Relaxed crystal structures

Sc4Ni3Ge4 (C2/m), relaxed in r2SCAN:
{"group": "C2/m", "cell": {"a": 14.136, "b": 4.046, "c": 6.479, "beta": 106.97}, "sites": [["Sc", "4i", 0.3477, 0, 0.0614], ["Sc", "4i", 0.5881, 0, 0.3956], ["Ni", "4i", 0.2226, 0, 0.6336], ["Ni", "2a", 0, 0, 0], ["Ge", "4i", 0.0621, 0, 0.6851], ["Ge", "4i", 0.1865, 0, 0.2413]]}

Sc4Rh3Ge4 (C2/m), relaxed in r2SCAN:
{"group": "C2/m", "cell": {"a": 14.721, "b": 4.097, "c": 6.482, "beta": 106.92}, "sites": [["Sc", "4i", 0.3448, 0, 0.0783], ["Sc", "4i", 0.5794, 0, 0.3731], ["Rh", "4i", 0.226, 0, 0.6447], ["Rh", "2a", 0, 0, 0], ["Ge", "4i", 0.0624, 0, 0.6786], ["Ge", "4i", 0.1789, 0, 0.2385]]}

Sc4Rh3Ge4 (C2/m), relaxed in PBE:
{"group": "C2/m", "cell": {"a": 14.827, "b": 4.114, "c": 6.514, "beta": 106.94}, "sites": [["Sc", "4i", 0.3438, 0, 0.0789], ["Sc", "4i", 0.5791, 0, 0.3725], ["Rh", "4i", 0.2258, 0, 0.6441], ["Rh", "2a", 0, 0, 0], ["Ge", "4i", 0.0626, 0, 0.6791], ["Ge", "4i", 0.1784, 0, 0.2366]]}

Sc4Be3Ge4 (C2/m), relaxed in r2SCAN:
{"group": "C2/m", "cell": {"a": 14.39, "b": 3.953, "c": 6.472, "beta": 106.53}, "sites": [["Sc", "4i", 0.3522, 0, 0.0634], ["Sc", "4i", 0.5901, 0, 0.3863], ["Be", "4i", 0.2114, 0, 0.6559], ["Be", "2a", 0, 0, 0], ["Ge", "4i", 0.0563, 0, 0.6822], ["Ge", "4i", 0.1999, 0, 0.2541]]}

Sc4Be3Ge4 (P-6m2), relaxed in r2SCAN:
{"group": "P-6m2", "cell": {"a": 3.846, "c": 14.294}, "sites": [["Sc", "2g", 0, 0, 0.1132], ["Sc", "2g", 0, 0, 0.3711], ["Ge", "1c", "1/3", "2/3", 0], ["Ge", "2i", "2/3", "1/3", 0.2443], ["Be", "2h", "1/3", "2/3", 0.2376], ["Ge", "1d", "1/3", "2/3", 0.5], ["Be", "1f", "2/3", "1/3", 0.5]]}

Sc4Be3Ge4 (R3m), relaxed in r2SCAN:
{"group": "R3m", "cell": {"a": 3.862, "c": 42.056}, "sites": [["Sc", "3a", 0, 0, 0.0433], ["Sc", "3a", 0, 0, 0.1307], ["Sc", "3a", 0, 0, 0.956], ["Sc", "3a", 0, 0, 0.8682], ["Ge", "3a", 0, 0, 0.4987], ["Ge", "3a", 0, 0, 0.7522], ["Ge", "3a", 0, 0, 0.245], ["Ge", "3a", 0, 0, 0.3345], ["Be", "3a", 0, 0, 0.4232], ["Be", "3a", 0, 0, 0.5817], ["Be", "3a", 0, 0, 0.6628]]}

Sc3Be4Ge4 (P-3m1), relaxed in r2SCAN:
{"group": "P-3m1", "cell": {"a": 3.845, "c": 13.451}, "sites": [["Sc", "1a", 0, 0, 0], ["Sc", "2c", 0, 0, 0.2766], ["Ge", "2d", "1/3", "2/3", 0.1348], ["Be", "2d", "1/3", "2/3", 0.8599], ["Ge", "2d", "1/3", "2/3", 0.6069], ["Be", "2d", "1/3", "2/3", 0.428]]}

ScBe2Ge2 (P-3m1), relaxed in r2SCAN:
{"group": "P-3m1", "cell": {"a": 3.884, "c": 6.055}, "sites": [["Sc", "1a", 0, 0, 0], ["Ge", "2d", "1/3", "2/3", 0.2712], ["Be", "2d", "1/3", "2/3", 0.6728]]}

Sc4Ge4B3 (R3m), relaxed in r2SCAN:
{"group": "R3m", "cell": {"a": 3.525, "c": 46.846}, "sites": [["Sc", "3a", 0, 0, 0.0425], ["Sc", "3a", 0, 0, 0.1281], ["Sc", "3a", 0, 0, 0.9565], ["Sc", "3a", 0, 0, 0.8712], ["Ge", "3a", 0, 0, 0.4997], ["Ge", "3a", 0, 0, 0.7542], ["Ge", "3a", 0, 0, 0.2453], ["Ge", "3a", 0, 0, 0.331], ["B", "3a", 0, 0, 0.4098], ["B", "3a", 0, 0, 0.5912], ["B", "3a", 0, 0, 0.6752]]}

Sc4Be3Ge4 (P3m1), relaxed in r2SCAN:
{"group": "P3m1", "cell": {"a": 3.887, "c": 14.001}, "sites": [["Sc", "1b", "1/3", "2/3", 0.107], ["Sc", "1b", "1/3", "2/3", 0.3655], ["Sc", "1a", 0, 0, 0.6414], ["Sc", "1a", 0, 0, 0.9008], ["Ge", "1c", "2/3", "1/3", 0.0046], ["Ge", "1a", 0, 0, 0.2442], ["Ge", "1c", "2/3", "1/3", 0.5056], ["Ge", "1b", "1/3", "2/3", 0.7639], ["Be", "1c", "2/3", "1/3", 0.2244], ["Be", "1b", "1/3", "2/3", 0.5492], ["Be", "1c", "2/3", "1/3", 0.7819]]}

Sc4Be3Ge4 (Pmm2), relaxed in r2SCAN:
{"group": "Pmm2", "cell": {"a": 3.897, "b": 6.886, "c": 6.77}, "sites": [["Sc", "2g", 0, 0.2604, 0], ["Sc", "2h", 0.5, 0.2591, 0.5078], ["Ge", "1a", 0, 0, 0.3367], ["Ge", "1c", 0.5, 0, 0.8381], ["Be", "1a", 0, 0, 0.6721], ["Be", "1c", 0.5, 0, 0.1685], ["Ge", "1b", 0, 0.5, 0.6715], ["Ge", "1d", 0.5, 0.5, 0.167], ["Be", "1b", 0, 0.5, 0.3414]]}
